Relaxed structures: amorphous Si38B37Na25 oxide

A learned potential made each cell by melting and quenching, and DFT then relaxed it at 0 K.

A cell of the glass, with its volume free (B15Na11O60Si16), relaxed in r2SCAN+rVV10:
102
Lattice="11.2547 0 0 0 11.2547 0 0 0 11.2547" pbc="T T T"
B 9.225 5.825 0.099
Na 7.895 8.972 0.121
O 4.289 2.069 0.187
O 5.66 5.594 0.209
B 3.483 0.974 0.404
O 8.273 4.872 0.355
O 5.141 7.903 0.359
O 6.428 3.13 0.498
B 0.13 9.827 0.465
Si 1.417 6.048 0.553
O 10.214 9.088 0.573
Si 2.217 10.461 0.615
B 5.56 2.113 0.724
O 0.456 7.337 0.818
B 10.413 7.742 0.839
O 2.904 6.525 0.904
O 9.334 6.917 0.982
O 3.013 9.154 1.125
Si 7.362 0.22 1.232
Si 3.849 7.791 1.319
O 5.987 1.063 1.496
O 0.901 4.818 1.478
O 0.708 10.602 1.452
O 2.975 0.493 1.576
O 7.348 10.046 2.154
O 8.554 0.82 2.318
O 4.275 7.629 2.861
Na 8.228 2.998 3.035
Si 0.878 4.672 3.08
Na 1.495 0.771 3.23
Si 8.469 10.654 3.191
O 9.808 9.764 3.272
O 1.728 3.319 3.402
O 10.582 4.584 3.564
O 0.312 7.868 3.695
O 1.64 5.9 3.782
O 3.939 2.624 3.96
B 4.703 7.194 4.069
B 1.347 7.148 4.246
B 2.728 3.156 4.34
O 4.857 5.833 4.317
Si 10.929 9.238 4.309
O 0.81 10.339 4.608
B 9.898 4.866 4.732
O 7.953 10.874 4.695
O 6.385 1.704 4.796
O 8.732 4.185 4.951
O 5.008 8.101 5.052
Si 5.032 2.477 5.205
O 2.164 7.64 5.205
O 8.915 1.859 5.543
B 5.231 5.302 5.543
Si 7.573 0.923 5.66
O 1.702 0.968 5.674
O 2.453 3.369 5.671
O 5.375 3.964 5.683
O 10.414 5.749 5.683
O 10.205 8.874 5.728
B 1.371 10.836 5.895
B 8.814 3.2 6.095
O 2.552 10.07 6.309
O 4.248 1.613 6.359
Na 8.053 9.495 6.547
Si 2.635 1.982 6.584
O 5.466 6.089 6.636
Si 2.371 8.48 6.573
Si 5.181 7.708 6.656
O 10.091 3.527 6.82
Na 10.973 1.572 6.997
O 7.684 3.27 7.017
O 0.313 10.71 6.975
O 7.212 0.324 7.068
Si 10.208 5.118 7.194
Si 10.886 9.23 7.2
O 3.682 7.937 7.326
O 0.987 8.283 7.43
O 6.264 8.584 7.37
Na 5.117 10.762 7.374
O 8.739 5.433 7.89
O 2.179 2.042 8.069
O 0.068 5.494 8.269
O 9.798 8.989 8.307
Si 8.002 4.026 8.409
Na 7.931 7.479 8.5
Na 1.22 0.274 9.11
Na 8.429 0.627 9.057
O 10.574 1.408 9.265
O 8.955 3.131 9.36
O 6.748 4.355 9.379
B 10.296 2.676 9.49
Na 0.299 7.71 9.491
Na 2.33 3.543 9.629
B 11.245 5.056 9.694
O 11.247 3.635 9.849
O 1.287 5.586 10.271
O 10.133 5.796 10.342
O 7.094 7.184 10.436
O 2.974 0.157 10.644
O 1.037 9.736 10.688
Si 6.79 4.533 11.004
O 7.696 11.212 10.994
B 5.999 6.921 11.117

A cell of the glass, with its volume free (B16Na10O61Si16), relaxed in r2SCAN+rVV10:
103
Lattice="11.1016 0 0 0 11.1016 0 0 0 11.1016" pbc="T T T"
Na 2.435 3.112 0.08
Si 8.318 4.855 0.114
Si 1.589 10.862 0.203
O 5.082 6.993 0.254
B 7.325 0.161 0.445
Si 4.588 5.459 0.383
Si 0.007 5.564 0.394
O 0.244 3.923 0.523
O 9.523 5.894 0.543
O 8.582 10.746 0.561
O 9.82 1.726 0.825
O 3.031 5.57 0.876
O 2.07 9.441 0.896
O 1.892 1.083 1.017
O 6.562 0.861 1.2
O 7.72 4.163 1.423
O 5.331 4.489 1.41
O 0.712 6.287 1.684
B 2.941 9.053 1.846
Na 4.911 2.05 2.115
Si 2.298 6.288 2.119
B 6.545 4.471 2.227
O 3.898 9.927 2.32
O 2.841 7.784 2.404
Na 8.135 2.106 2.468
Na 0.437 1.745 2.562
O 6.675 5.917 2.759
O 6.448 3.508 3.268
B 7.583 6.635 3.289
O 2.455 5.323 3.397
O 9.806 2.816 3.675
Na 10.616 6.751 3.726
O 8.461 7.363 3.779
Si 4.423 10.205 3.811
O 5.184 0.55 3.885
O 4.208 3.791 4.055
B 3.592 4.99 4.125
O 5.38 8.996 4.347
B 5.638 3.633 4.456
O 1.246 2.755 4.568
Si 10.754 3.367 4.769
O 3.128 10.314 4.78
O 4.134 6.028 4.862
B 5.756 1.092 5.031
O 10.92 4.951 5.045
O 5.83 2.401 5.272
O 6.09 4.745 5.331
B 5.436 5.917 5.322
B 5.151 8.213 5.454
O 6.015 7.139 5.65
O 6.265 0.166 5.937
B 1.158 2.431 5.906
O 1.498 8.643 5.93
O 10.511 7.064 6.03
Na 8.32 8.273 5.967
Si 2.86 9.457 6.13
O 10.901 2.537 6.284
B 10.671 5.627 6.327
O 4.157 8.489 6.346
O 2.167 2.135 6.728
O 9.409 5.026 6.808
Si 0.133 8.32 6.795
O 10.233 9.526 6.956
B 6.925 0.192 7.12
O 0.597 5.373 7.338
Na 6.034 3.172 7.379
O 2.721 10.485 7.365
B 8.401 5.522 7.507
O 3.891 4.006 7.605
O 7.386 10.182 7.795
Na 0.011 0.312 7.904
O 8.163 6.85 7.945
O 7.273 1.248 7.967
Na 9.317 2.971 7.988
Si 2.797 2.833 8.071
O 7.429 4.75 8.069
O 5.338 6.144 8.25
O 0.633 7.795 8.273
O 3.762 1.577 8.565
Si 4.031 5.282 8.617
Si 1.133 6.263 8.567
O 2.753 6.253 8.644
Si 3.383 0.008 8.701
B 7.732 0.086 8.856
Si 6.853 6.267 8.896
Na 9.077 8.789 8.901
O 4.784 10.362 8.982
O 1.834 3.428 9.136
O 9.059 0.082 9.291
O 6.601 7.799 9.638
O 10.728 1.747 9.748
O 2.279 10.872 9.824
B 5.642 10.201 10.003
O 4.388 4.653 10.091
O 0.545 6.003 10.066
O 6.801 10.995 10.07
O 9.113 3.742 10.296
O 7.174 5.566 10.376
B 5.721 7.979 10.657
Si 9.813 0.414 10.783
Si 10.368 2.844 10.862
O 5.426 9.288 10.994
O 11.098 10.549 11.01

A cell of the glass, with its volume free (B16Na10O61Si16), relaxed in r2SCAN+rVV10:
103
Lattice="11.1352 0 0 0 11.1352 0 0 0 11.1352" pbc="T T T"
Si 4.232 4.42 0.127
O 8.005 5.289 0.139
Si 10.91 9.942 0.143
O 10.919 0.495 0.325
O 5.39 3.292 0.285
O 4.433 8.351 0.42
O 9.849 3.88 0.676
B 0.038 4.235 0.665
Na 2.291 7.994 0.663
O 9.47 9.231 0.687
O 6.125 6.615 1.375
O 0.892 3.707 1.559
O 3.605 4.725 1.568
Si 7.587 5.974 1.578
O 0.606 9.608 1.618
Na 6.455 0.278 1.903
O 8.668 7.09 1.986
Si 8.842 8.743 2.142
O 7.476 9.474 2.429
Na 2.399 10.969 2.407
O 2.5 6.605 2.471
Na 5.383 8.625 2.543
B 3.515 5.642 2.563
O 7.498 4.769 2.658
B 1.006 3.166 2.804
O 4.518 10.804 2.931
O 1.179 1.808 2.974
B 0.213 9.493 2.993
O 10.024 8.971 3.254
B 0.111 1.035 3.462
O 4.372 5.594 3.624
O 10.105 1.79 3.691
O 1.278 8.69 3.69
O 0.289 10.866 3.693
O 9.86 4.527 3.784
B 11.111 4.992 3.835
O 0.188 6.321 3.803
Si 1.592 7.132 3.764
O 1.006 4.045 3.868
Si 8.288 4.372 3.996
B 5 10.94 4.142
O 6.289 0.355 4.347
B 8.889 1.707 4.312
O 8.055 2.796 4.358
O 4.678 7.929 4.816
O 8.555 0.516 4.909
Si 4.102 6.384 5.046
O 2.452 6.555 5.005
B 7.344 10.983 5.029
O 7.825 5.402 5.157
O 4.353 10.523 5.31
Na 9.976 9.876 5.444
O 7.365 9.824 5.763
Si 4.302 9.065 5.95
O 4.451 5.712 6.416
O 2.809 8.764 6.465
Si 8.158 6.043 6.593
Na 2.294 5.019 6.794
O 9.781 6.209 6.771
O 7.441 7.451 6.891
O 1.105 7.26 7.138
O 5.322 8.898 7.2
Si 6.98 9.039 7.164
B 2.111 8.179 7.445
O 8.56 2.409 7.528
O 9.909 11.055 7.512
O 11.128 2.28 7.601
O 10.037 8.678 7.62
O 7.584 4.956 7.672
Si 10.698 7.223 7.652
Si 9.783 1.435 7.996
O 0.837 9.983 8.205
O 2.476 2.679 8.273
Na 5.56 6.316 8.264
B 10.5 9.942 8.335
Si 7.95 3.598 8.477
O 7.429 9.736 8.483
O 0.714 4.596 8.643
Si 0.938 2.968 8.703
O 2.435 8.396 8.789
O 6.662 3.028 9.212
O 10.758 6.64 9.206
B 1.511 9.349 9.211
B 3.381 2.752 9.321
O 4.395 1.87 9.418
O 9.675 1.392 9.641
O 9.078 4.034 9.585
B 0.236 5.477 9.601
O 10.127 9.892 9.703
Na 8.575 8.119 9.807
Na 5.42 9.74 9.751
O 6.451 7.566 9.964
O 0.646 2.315 10.168
O 3.143 3.753 10.233
Na 8.171 10.871 10.235
Si 5.782 2.159 10.286
B 10.784 1.387 10.463
O 4.637 5.804 10.535
O 1.26 9.484 10.53
O 6.383 0.828 10.854
B 8.946 4.403 10.902
O 0.441 5.231 10.927
Si 5.419 7.192 11.098

A cell of the glass, with its volume free (B15Na11O60Si16), relaxed in r2SCAN+rVV10:
102
Lattice="10.869 0 0 0 10.869 0 0 0 10.869" pbc="T T T"
Na 0.03 4.177 0.239
B 8.305 7.028 0.209
O 10.268 10.101 0.356
B 9.532 0.37 0.58
Na 4.632 5.342 0.615
Si 4.168 10.407 0.692
O 6.103 3.509 1.001
O 1.423 2.614 1.215
O 4.819 9.06 1.34
O 8.405 6.991 1.569
O 9.53 0.886 1.826
O 9.369 3.639 1.763
O 2.753 6.467 1.808
O 3.558 0.525 1.851
B 1.557 6.016 2.102
B 1.709 3.402 2.217
O 1.2 4.704 2.336
O 0.401 6.827 2.417
Na 1.274 0.8 2.474
Si 6.317 3.221 2.524
Si 9.15 2.326 2.575
Si 5.618 8.978 2.825
O 5.602 7.195 2.917
Si 8.386 7.816 2.937
O 7.304 9.011 2.945
O 5.771 10.738 2.879
O 7.574 2.232 3.015
Si 4.558 0.901 3.107
O 5.054 2.408 3.225
B 0.218 7.915 3.17
O 6.48 4.63 3.349
O 9.82 8.459 3.329
O 2.351 2.928 3.395
Na 10.112 4.983 3.544
O 1.285 8.557 3.773
O 10.081 2.148 3.937
Si 6.366 6.127 3.875
Na 3.389 6.976 3.891
O 7.896 6.74 4.093
Na 7.479 0.233 4.185
O 4.569 8.992 4.18
O 3.792 0.403 4.459
B 2.891 3.435 4.539
O 3.674 4.595 4.604
O 0.624 0.035 4.704
B 3.761 9.941 4.764
Si 1.214 9.46 5.145
Si 10.434 1.197 5.22
O 10.542 6.544 5.28
O 5.66 6.043 5.353
O 2.764 9.506 5.613
O 9.135 0.391 5.696
O 2.713 2.752 5.715
O 0.954 4.546 5.877
Si 4.679 4.823 5.9
O 5.523 3.48 6.185
B 10.758 5.367 6.291
B 0.162 7.306 6.331
Na 8.262 7.37 6.292
O 0.38 8.667 6.286
O 7.037 1.289 6.375
O 0.249 2.023 6.399
O 9.559 4.641 6.545
B 8.145 0.385 6.746
Si 1.439 3.171 6.662
O 7.604 9.848 6.811
Si 6.4 2.548 7.173
O 3.843 5.387 7.168
O 0.28 6.436 7.367
O 7.557 3.433 7.836
O 8.745 0.779 8.049
Si 8.832 4.447 7.987
O 8.166 5.964 8.148
Si 6.72 9.508 8.125
O 5.269 10.219 8.11
O 1.646 3.259 8.201
O 6.528 7.919 8.22
O 5.445 1.976 8.39
B 4.299 5.678 8.473
O 5.683 5.446 8.631
O 3.113 0.638 8.846
Na 10.775 1.991 8.801
Na 1.572 5.341 8.826
Si 4.746 0.645 8.95
Si 6.857 6.486 8.912
O 9.642 3.966 9.245
B 8.385 0.299 9.255
O 7.555 10.09 9.422
O 3.57 6.105 9.467
O 0.948 10.795 9.547
B 2.316 10.775 9.658
O 0.492 8.505 9.847
B 0.243 9.77 10.195
B 10.7 7.303 10.282
O 9.309 7.442 10.285
O 8.872 0.96 10.391
O 5.099 0.378 10.53
O 7.101 6.641 10.519
O 0.549 6.267 10.582
Na 7.935 3.318 10.662
Na 2.544 7.557 10.731
O 2.847 9.962 10.674

A cell of the glass, with its volume free (B16Na10O61Si16), relaxed in r2SCAN+rVV10:
103
Lattice="10.9203 0 0 0 10.9203 0 0 0 10.9203" pbc="T T T"
O 2.953 4.183 0.13
Si 4.388 3.395 0.241
O 5.557 4.536 0.291
B 8.466 7.078 0.317
B 0.044 7.362 0.326
B 6.569 10.408 0.38
Na 0.699 2.921 0.49
O 5.408 9.485 0.499
Si 3.898 10.132 0.498
O 7.93 4.542 0.572
O 2.74 9.032 0.579
Na 5.17 7.001 0.704
O 7.598 2.284 1.038
B 8.304 3.465 1.31
O 4.328 2.363 1.433
O 0.334 6.973 1.545
O 6.954 0.061 1.683
O 8.27 7.101 1.669
O 3.8 0.049 1.852
B 7.695 1.196 1.883
O 0.182 10.645 1.871
O 2.06 1.686 2.034
B 3.499 1.429 2.202
O 9.336 3.44 2.199
Na 9.104 9.735 2.194
Na 2.005 7.937 2.613
Si 0.858 0.828 2.757
O 8.592 1.186 2.899
Na 10.542 5.389 2.887
O 5.804 7.247 2.933
Si 7.403 7.051 2.998
B 9.434 2.341 3.25
Na 5.456 10.428 3.308
O 10.815 1.992 3.399
O 3.934 1.521 3.601
O 4.033 4.165 3.811
O 7.753 5.66 3.777
O 6.31 2.816 3.884
O 8.111 8.267 3.884
O 3.646 6.724 4
O 1.463 5.116 4.143
O 1.528 0.129 4.176
Si 4.692 2.777 4.233
B 4.983 7.222 4.253
Si 3 5.27 4.439
O 8.948 2.9 4.541
O 4.934 8.637 4.657
Si 7.437 2.865 5.079
B 1.743 0.934 5.179
Si 7.172 5.735 5.32
O 5.725 6.429 5.264
Si 8.603 8.182 5.431
Na 0.33 3.404 5.483
O 10.2 8.54 5.527
O 5.169 10.699 5.631
B 4.639 9.407 5.726
O 4.696 2.438 5.865
O 7.16 4.247 5.956
O 7.087 1.594 6.061
O 1.852 1.745 6.096
O 3.28 4.99 6.068
O 8.268 6.713 6.053
O 7.77 9.302 6.266
Si 5.539 1.146 6.403
O 10.224 0.097 6.487
O 3.865 9.072 6.792
Si 10.672 9.469 6.794
O 2.085 7.081 7.098
O 1.305 9.49 7.14
B 9.454 0.851 7.331
Si 2.417 5.525 7.287
O 0.999 4.699 7.517
O 9.781 2.153 7.589
Si 2.566 8.549 7.594
Na 5.33 4.081 7.795
Si 8.166 9.597 7.816
O 8.378 0.286 8.014
O 5.291 0.924 7.962
O 9.688 9 8.029
O 3.326 5.274 8.64
O 7.053 8.898 8.726
B 0.481 4.614 8.798
B 10.34 2.361 8.864
O 2.874 8.564 9.15
O 10.499 3.71 9.198
O 6.994 3.95 9.339
Si 4.958 1.026 9.535
Na 7.94 1.902 9.615
O 4.571 2.59 9.743
O 10.548 1.433 9.771
O 1.018 5.378 9.806
B 7.342 8.582 10.032
O 3.714 0.14 10.075
Si 2.607 5.458 10.116
O 6.282 0.539 10.318
O 7.321 7.264 10.432
O 0.885 8.058 10.365
B 2.324 8.121 10.435
B 6.842 4.335 10.567
Na 0.464 10.398 10.562
O 9.665 7.187 10.658
O 2.996 6.826 10.82
O 7.728 9.575 10.897

A cell of the glass, with its volume free (B15Na11O60Si16), relaxed in r2SCAN+rVV10:
102
Lattice="11.0633 0 0 0 11.0633 0 0 0 11.0633" pbc="T T T"
O 7.531 9.603 0.122
Si 6.89 8.126 0.358
O 0.906 8.84 0.727
Si 2.135 9.877 0.872
O 1.619 0.364 0.977
O 7.954 2.824 1.073
O 9.748 7.453 1.19
O 10.109 3.705 1.814
O 9.68 1.285 1.856
O 1.263 2.745 1.947
O 6.735 7.75 1.897
Si 10.878 8.386 1.874
B 9.088 2.692 1.984
O 0.973 5.072 2.207
O 2.883 9.569 2.284
Si 1.66 1.275 2.367
Na 6.19 2.999 2.435
O 10.162 9.751 2.386
B 0.318 3.757 2.524
O 5.225 10.593 2.687
Si 10.153 0.2 2.965
O 3.146 1.042 3
O 0.612 7.535 3.023
O 3.113 6.605 3.138
Si 1.525 6.177 3.23
Si 3.71 10.585 3.236
O 8.443 2.886 3.341
O 0.636 0.545 3.421
Si 6.818 8.174 3.427
B 6.389 10.815 3.366
O 6.696 1.032 3.723
O 7.179 9.753 3.661
Na 9.228 4.987 3.866
O 0.092 3.59 3.973
O 5.372 7.84 4.044
O 8.052 7.363 4.077
O 9.217 0.494 4.27
Si 8.102 1.681 4.34
Si 4.064 6.969 4.418
O 1.403 5.611 4.772
O 3.59 10.177 4.781
O 4.635 5.557 5.019
O 10.151 8.945 5.09
Si 1.152 3.98 5.167
O 2.361 2.975 5.254
Si 9.004 7.918 5.32
O 6.285 3.934 5.509
O 3.209 7.88 5.466
Na 1.475 0.776 5.634
B 2.894 9.263 5.627
B 5.783 5.181 5.688
O 7.861 2.117 5.849
O 9.605 6.488 5.853
Na 0.745 7.667 5.861
O 8.609 4.384 6.045
Na 4.326 2.834 6.138
B 7.481 3.471 6.343
Na 9.209 10.659 6.323
O 7.908 8.609 6.359
O 6.444 6.063 6.524
O 1.974 9.65 6.467
O 0.432 4.049 6.661
B 9.142 5.465 6.689
O 10.746 0.991 7.077
B 5.913 6.709 7.593
O 7.277 3.389 7.736
Na 9.636 2.958 7.761
B 1.049 3.916 7.916
O 4.578 6.52 7.873
O 9.328 5.571 8.029
Si 7.924 8.479 7.974
O 0.323 6.895 8.126
B 0.151 0.658 8.206
O 4.928 3.196 8.223
O 1.852 5.027 8.352
B 1.525 6.337 8.389
B 3.784 7.503 8.36
O 6.675 7.524 8.364
O 9.357 7.987 8.467
O 4.238 8.79 8.538
B 6.192 3.272 8.6
Na 1.195 9.156 8.59
O 7.68 9.981 8.56
B 10.007 6.695 8.661
O 2.494 7.276 8.718
O 0.968 2.91 8.759
O 0.506 0.073 9.264
Na 3.159 3.291 9.416
O 5.51 10.668 9.914
O 9.414 2.96 9.953
O 6.594 3.247 9.964
Si 4.572 9.356 10.015
Si 7.153 10.629 9.969
O 10.146 6.469 10.126
O 7.797 0.967 10.231
Si 7.992 2.593 10.511
O 3.147 9.708 10.699
Na 10.925 1.504 10.841
Na 10.824 4.426 10.794
O 7.924 7.049 10.781
O 5.372 8.178 10.818
B 9.282 6.996 11.031
